Relaxed structures: Fm-3m ScAs(100) on P42/nmc Zn3P2(001)

4 cells of ScAs(100) on 1 of Zn3P2(001), with [01-1] along [100]; the film is strained by +3.4% and +3.4% in the plane and −1.2% along its normal. The learned potential PET-MAD placed the film on the substrate, for up to three pairs of terminations. DFT then relaxed up to 6 Å on each side of the interface, with the rest of the substrate held and the rest of the film rigid, and the same atoms of each slab alone.

The interface (20 As, 32 P, 20 Sc and 48 Zn atoms), relaxed in r2SCAN+rVV10:
120
Lattice="7.9961 0 0 0 7.9961 0 0 0 50.4" pbc="T T F"
Zn 3.955 2.055 6.786
Zn 3.955 5.951 6.793
P 4.019 0.007 7.43
P 3.979 4.002 7.702
Zn 2.386 0.01 9.125
Zn 5.632 7.995 9.135
Zn 2.355 3.998 9.431
Zn 5.621 3.991 9.418
P 1.954 1.931 10.312
P 6.042 1.932 10.31
P 1.967 6.073 10.302
P 6.049 6.056 10.3
Zn 3.997 2.2 11.546
Zn 4.007 5.79 11.54
Zn -0.001 2.267 11.58
Zn 0.009 5.717 11.565
Zn 1.973 7.982 12.016
Zn 6.023 7.983 12.015
P 3.998 0 13.084
P 3.998 3.998 13.098
P 0 0 13.175
P 0 3.998 13.189
Zn 2.025 3.998 14.307
Zn 5.971 3.998 14.307
Zn 3.998 1.739 14.656
Zn 3.998 6.257 14.656
Zn 0 1.738 14.756
Zn 0 6.259 14.756
P 2.03 2.03 15.963
P 5.967 2.03 15.963
P 2.03 5.967 15.963
P 5.967 5.967 15.963
Zn 1.738 0 17.169
Zn 6.259 0 17.169
Zn 1.739 3.998 17.27
Zn 6.257 3.998 17.27
Zn 3.998 2.025 17.619
Zn 3.998 5.971 17.619
P 3.998 0 18.737
P 0 0 18.751
P 0 3.998 18.842
P 3.998 3.998 18.828
Zn 0 1.973 19.96
Zn 0 6.023 19.96
Zn 2.259 0 20.309
Zn 5.737 0 20.309
Zn 2.261 3.998 20.41
Zn 5.736 3.998 20.41
P 1.969 1.969 21.616
P 6.028 1.969 21.616
P 1.969 6.028 21.616
P 6.028 6.028 21.616
Zn 3.998 2.261 22.822
Zn 3.998 5.736 22.822
Zn 0 2.259 22.923
Zn 0 5.737 22.923
Zn 1.973 0 23.272
Zn 6.023 0 23.272
P 3.998 0 24.39
P 4.004 3.997 24.381
P 0 3.997 24.469
P 0 7.995 24.485
Zn 2.03 3.984 25.552
Zn 5.972 3.985 25.568
Zn 3.998 1.702 26.015
Zn 3.998 6.277 26.002
Zn 7.98 1.777 26.079
Zn 7.982 6.208 26.074
P 2.053 2.036 27.267
P 5.927 2.035 27.278
P 2.055 5.954 27.261
P 5.927 5.959 27.271
Zn 1.556 7.99 28.237
Zn 6.389 7.992 28.255
Zn 1.607 3.998 28.413
Zn 6.306 4 28.422
P 7.948 7.993 29.981
P 7.921 3.996 30.062
Zn 0.813 1.988 30.64
Zn 0.815 6.002 30.641
As 2.076 1.993 32.724
As 5.948 1.994 32.717
As 2.076 5.997 32.725
As 5.948 5.996 32.717
Sc 7.911 3.995 32.773
Sc 7.902 7.993 32.766
Sc 4.046 3.994 32.9
Sc 4.045 7.993 32.9
Sc 1.946 1.996 35.473
Sc 5.987 1.996 35.471
As 3.964 3.995 35.496
As 7.974 3.995 35.472
Sc 1.946 5.994 35.473
Sc 5.987 5.994 35.471
As 3.964 7.993 35.498
As 7.974 7.993 35.463
As 1.971 1.996 38.183
As 5.969 1.996 38.183
Sc 3.97 3.995 38.183
Sc 7.968 3.995 38.183
As 1.971 5.994 38.183
As 5.969 5.994 38.183
Sc 3.97 7.993 38.183
Sc 7.968 7.993 38.183
Sc 1.974 1.999 40.895
Sc 5.972 1.999 40.895
As 3.969 3.996 40.867
As 7.967 3.996 40.867
Sc 1.974 5.997 40.895
Sc 5.972 5.997 40.895
As 3.969 7.994 40.867
As 7.967 7.994 40.867
Sc 3.968 0.003 43.474
Sc 7.966 0.003 43.474
Sc 3.968 4.001 43.474
Sc 7.966 4.001 43.474
As 1.974 1.998 43.645
As 5.972 1.998 43.645
As 1.974 5.996 43.645
As 5.972 5.996 43.645

The strained slab of Fm-3m ScAs(100) alone (20 As and 20 Sc atoms), relaxed in r2SCAN+rVV10:
40
Lattice="7.9961 0 0 0 7.9961 0 0 0 24" pbc="T T F"
As 1.97 1.995 6.537
As 5.968 1.994 6.538
As 1.971 5.993 6.537
As 5.968 5.993 6.539
Sc 3.965 0 6.71
Sc 7.959 0.001 6.71
Sc 3.959 3.998 6.71
Sc 7.961 3.999 6.71
Sc 1.967 1.995 9.284
Sc 5.965 1.995 9.284
As 3.965 3.994 9.316
As 7.964 3.994 9.316
Sc 1.969 5.993 9.284
Sc 5.965 5.993 9.284
As 3.966 7.992 9.316
As 7.964 7.992 9.316
As 1.969 1.994 12
As 5.967 1.994 12
Sc 3.968 3.993 12
Sc 7.966 3.993 12
As 1.969 5.992 12
As 5.967 5.992 12
Sc 3.968 7.991 12
Sc 7.966 7.991 12
Sc 1.971 1.997 14.713
Sc 5.969 1.997 14.713
As 3.966 3.994 14.684
As 7.964 3.994 14.684
Sc 1.971 5.995 14.713
Sc 5.969 5.995 14.713
As 3.966 7.992 14.684
As 7.964 7.992 14.684
Sc 3.966 0.001 17.292
Sc 7.964 0.001 17.292
Sc 3.966 3.999 17.292
Sc 7.964 3.999 17.292
As 1.971 1.996 17.463
As 5.969 1.996 17.463
As 1.971 5.994 17.463
As 5.969 5.994 17.463

The interface (20 As, 32 P, 20 Sc and 48 Zn atoms), relaxed in r2SCAN+rVV10:
120
Lattice="7.9961 0 0 0 7.9961 0 0 0 50.4" pbc="T T F"
P 7.993 0.004 7.676
P 7.992 4 7.811
Zn 7.965 1.978 8.806
Zn 7.981 6.024 8.807
Zn 1.621 0.005 9.45
Zn 6.363 0.002 9.457
Zn 1.565 3.997 9.655
Zn 6.416 4 9.659
P 2.014 1.952 10.705
P 5.978 1.953 10.71
P 2.012 6.046 10.699
P 5.979 6.045 10.709
Zn 3.992 2.251 11.935
Zn 3.991 5.737 11.926
Zn 0.001 2.228 12.005
Zn 0.004 5.765 12.004
Zn 1.975 7.991 12.372
Zn 6.022 7.989 12.373
P 3.998 0 13.474
P 3.998 3.998 13.488
P 0 0 13.565
P 0 3.998 13.579
Zn 2.025 3.998 14.697
Zn 5.971 3.998 14.697
Zn 3.998 1.739 15.046
Zn 3.998 6.257 15.046
Zn 0 1.738 15.146
Zn 0 6.259 15.146
P 2.03 2.03 16.353
P 5.967 2.03 16.353
P 2.03 5.967 16.353
P 5.967 5.967 16.353
Zn 1.738 0 17.559
Zn 6.259 0 17.559
Zn 1.739 3.998 17.66
Zn 6.257 3.998 17.66
Zn 3.998 2.025 18.009
Zn 3.998 5.971 18.009
P 0 0 19.141
P 3.998 0 19.127
P 0 3.998 19.232
P 3.998 3.998 19.218
Zn 0 1.973 20.35
Zn 0 6.023 20.35
Zn 2.259 0 20.699
Zn 5.737 0 20.699
Zn 2.261 3.998 20.8
Zn 5.736 3.998 20.8
P 1.969 1.969 22.006
P 6.028 1.969 22.006
P 1.969 6.028 22.006
P 6.028 6.028 22.006
Zn 3.998 2.261 23.212
Zn 3.998 5.736 23.212
Zn 0 2.259 23.313
Zn 0 5.737 23.313
Zn 1.973 0 23.662
Zn 6.023 0 23.662
P 3.998 0 24.78
P 7.975 7.975 24.823
P 4.051 4.006 24.851
P 7.931 3.992 24.884
Zn 1.993 4.073 25.965
Zn 5.988 3.931 26.234
Zn 7.957 1.749 26.335
Zn 4.049 1.769 26.331
Zn 4.078 6.19 26.285
Zn 7.859 6.247 26.382
P 1.959 2.143 27.523
P 1.959 6.098 27.479
P 6.096 1.917 27.86
P 6.068 5.801 27.913
Zn 1.446 0.153 28.764
Zn 1.471 4.179 28.828
Zn 3.949 6.123 28.925
Zn 4.001 2.121 28.959
Zn 7.014 7.825 29.127
Zn 7.022 3.804 29.209
P 3.42 0.013 30.156
P 3.457 4.007 30.185
As 6.865 2.879 31.741
As 6.862 6.885 31.731
Sc 0.877 0.751 31.772
Sc 0.878 4.747 31.787
Sc 4.977 0.926 32.062
As 2.801 2.8 32.063
Sc 4.997 4.935 32.067
As 2.806 6.803 32.054
As 0.956 1.031 34.549
Sc 6.985 3.011 34.62
As 0.957 5.031 34.552
Sc 6.986 7.011 34.617
As 4.979 1.019 34.666
Sc 2.962 3.076 34.704
As 4.977 5.017 34.669
Sc 2.959 7.074 34.702
Sc 0.968 1.033 37.339
Sc 4.966 1.033 37.339
As 2.967 3.032 37.339
As 6.965 3.032 37.339
Sc 0.968 5.031 37.339
Sc 4.966 5.031 37.339
As 2.967 7.03 37.339
As 6.965 7.03 37.339
As 0.967 1.034 40.023
As 4.965 1.034 40.023
As 0.967 5.032 40.023
As 4.965 5.032 40.023
Sc 2.97 3.036 40.051
Sc 6.968 3.036 40.051
Sc 2.97 7.034 40.051
Sc 6.968 7.034 40.051
Sc 0.966 1.039 42.63
Sc 4.964 1.039 42.63
Sc 0.966 5.037 42.63
Sc 4.964 5.037 42.63
As 2.97 3.034 42.801
As 6.968 3.034 42.801
As 2.97 7.032 42.801
As 6.968 7.032 42.801
